Relaxed point defects in PtSi2 (Fm-3m)

Each is one defect in a periodic cell, named by the atoms that it adds and removes. Nearby atoms may have rearranged, and its site needn't be the most stable one. Unless it was free, the lattice is the bulk crystal's, which may come from another functional.

Sb in place of one Pt atom (Pt15SbSi32), relaxed in r2SCAN:
48
Lattice="-5.7655 5.7655 -5.7655 5.7655 5.7655 -5.7655 5.7655 -5.7655 -5.7655" pbc="T T T"
Si 4.205 4.203 -15.727
Pt 5.771 2.835 -14.361
Pt 2.837 5.769 -14.361
Si 1.572 1.57 -13.094
Si 4.334 1.43 -12.956
Si 7.207 1.43 -12.956
Si 1.432 4.332 -12.956
Si 4.343 4.341 -12.967
Si 1.432 7.206 -12.956
Pt 5.771 0.003 -11.529
Pt 2.939 2.937 -11.529
Pt 0.005 5.769 -11.529
Si 4.334 -1.424 -10.103
Si 7.207 -1.424 -10.101
Si 4.334 1.43 -10.102
Si 7.208 1.43 -10.102
Si -1.422 4.332 -10.102
Si 1.432 4.333 -10.102
Si 4.343 4.34 -10.091
Si -1.422 7.205 -10.101
Si 1.433 7.205 -10.102
Si 1.572 -1.562 -9.962
Si -1.56 1.569 -9.963
Si 1.572 1.568 -9.964
Pt 5.771 -2.829 -8.697
Pt 5.771 2.835 -8.697
Pt -2.827 5.768 -8.696
Pt 2.837 5.769 -8.696
Pt 2.939 0.003 -8.596
Pt 0.005 2.936 -8.596
Si 4.205 -4.195 -7.329
Si -4.193 4.202 -7.33
Si 4.203 4.201 -7.331
Si 1.432 -1.424 -7.2
Si 4.344 -1.435 -7.191
Si -1.422 1.43 -7.2
Si 1.432 1.43 -7.199
Si 4.343 1.44 -7.191
Si -1.432 4.342 -7.19
Si 1.442 4.341 -7.191
Pt 2.837 -2.829 -5.763
Pt 0.005 0.002 -5.763
Pt -2.827 2.836 -5.764
Pt 2.837 2.836 -5.763
Sb -5.762 5.765 -5.766
Si 1.432 -1.424 -4.326
Si -1.422 1.43 -4.327
Si 1.433 1.43 -4.327

Sb in place of one Si atom (Pt16SbSi31), relaxed in r2SCAN:
48
Lattice="-5.7655 5.7655 -5.7655 5.7655 5.7655 -5.7655 5.7655 -5.7655 -5.7655" pbc="T T T"
Pt 2.883 5.769 -14.412
Si 7.212 1.444 -12.97
Si 7.213 4.312 -12.956
Si 4.365 4.363 -13.006
Si 1.447 7.21 -12.97
Si 4.315 7.211 -12.956
Pt 2.967 2.965 -11.609
Pt 5.776 0.003 -11.529
Pt 0.006 5.774 -11.529
Si 7.212 -1.438 -10.088
Sb 1.447 1.444 -10.088
Si 4.404 1.444 -10.088
Si 7.212 1.444 -10.088
Si 10.02 1.444 -10.088
Si 4.344 4.341 -10.089
Si 1.447 4.401 -10.088
Si -1.436 7.21 -10.088
Si 1.447 7.21 -10.088
Si 1.447 10.018 -10.087
Pt -2.878 5.769 -8.651
Pt 2.967 -0.076 -8.567
Pt 5.776 2.885 -8.647
Pt -0.074 2.965 -8.567
Pt 2.887 5.773 -8.647
Pt 0.006 8.646 -8.647
Si 4.365 -1.474 -7.169
Si 7.213 -1.424 -7.22
Si 4.344 1.443 -7.191
Si 1.445 4.341 -7.191
Si 4.294 4.291 -7.24
Si 7.211 4.313 -7.219
Si -1.472 4.363 -7.169
Si -1.422 7.211 -7.22
Si 4.315 7.208 -7.219
Si 1.447 1.444 -7.131
Pt 2.883 -2.88 -5.763
Pt 0.006 0.003 -5.758
Pt -2.878 2.881 -5.763
Pt 2.887 2.885 -5.759
Pt 5.692 5.689 -5.843
Si 1.447 -1.438 -4.322
Si 4.315 -1.424 -4.321
Si -1.436 1.444 -4.322
Si 1.447 1.444 -4.322
Si -1.422 4.312 -4.321
Si 4.315 4.313 -4.324
Pt 0.006 2.885 -2.886
Si 1.447 1.445 -1.514
